Relaxed structures: InAlS2Se

In InAlS2Se, a fraction x of the In atoms was replaced by Ga. Every composition used one cell of 10 atoms with 2 of these sites, and the atoms and the lattice relaxed.

InGaAl2S4Se2 (Cm), relaxed in rev-vdW-DF2 (VASP):
{"group": "Cm", "cell": {"a": 19.208, "b": 3.807, "c": 6.12, "beta": 91.24}, "sites": [["Al", "2a", 0.1196, 0.5, 0.4445], ["Al", "2a", 0.3797, 0, 0.9493], ["Ga", "2a", 0.3343, 0.5, 0.5021], ["In", "2a", 0.1712, 0, 0.9996], ["S", "2a", 0.1064, 0.5, 0.8043], ["S", "2a", 0.2254, 0.5, 0.2723], ["S", "2a", 0.2793, 0, 0.7435], ["S", "2a", 0.387, 0, 0.3162], ["Se", "2a", 0.0596, 0, 0.2884], ["Se", "2a", 0.4375, 0.5, 0.7892]]}

InGaAl2S4Se2 (Cm), relaxed in r2SCAN+D3(BJ) (VASP):
{"group": "Cm", "cell": {"a": 19.262, "b": 3.773, "c": 6.077, "beta": 91.24}, "sites": [["Al", "2a", 0.12, 0.5, 0.4429], ["Al", "2a", 0.3794, 0, 0.949], ["Ga", "2a", 0.3332, 0.5, 0.5035], ["In", "2a", 0.1722, 0, 0.0003], ["S", "2a", 0.1091, 0.5, 0.8026], ["S", "2a", 0.2252, 0.5, 0.273], ["S", "2a", 0.2796, 0, 0.7449], ["S", "2a", 0.3843, 0, 0.3154], ["Se", "2a", 0.0614, 0, 0.2882], ["Se", "2a", 0.4357, 0.5, 0.7896]]}

GaAlS2Se (Cmc21), relaxed in HSE06+D3 (VASP):
{"group": "Cmc2_1", "cell": {"a": 3.701, "b": 19.276, "c": 5.955}, "sites": [["Al", "4a", 0, 0.3749, 0.9473], ["Ga", "4a", 0, 0.1715, 0.0022], ["S", "4a", 0, 0.274, 0.752], ["S", "4a", 0, 0.3828, 0.3184], ["Se", "4a", 0, 0.0672, 0.2848]]}

GaAlS2Se (Cmc21), relaxed in rev-vdW-DF2 (VASP):
{"group": "Cmc2_1", "cell": {"a": 3.74, "b": 18.908, "c": 6.011}, "sites": [["Al", "4a", 0, 0.3771, 0.9484], ["Ga", "4a", 0, 0.1693, 0.0006], ["S", "4a", 0, 0.2738, 0.7517], ["S", "4a", 0, 0.3878, 0.3187], ["Se", "4a", 0, 0.0626, 0.2852]]}

GaAlS2Se (Cmc21), relaxed in r2SCAN+D3(BJ) (VASP):
{"group": "Cmc2_1", "cell": {"a": 3.705, "b": 18.948, "c": 5.965}, "sites": [["Al", "4a", 0, 0.3769, 0.9475], ["Ga", "4a", 0, 0.1701, 0.0014], ["S", "4a", 0, 0.2742, 0.7525], ["S", "4a", 0, 0.3854, 0.3177], ["Se", "4a", 0, 0.0641, 0.2856]]}
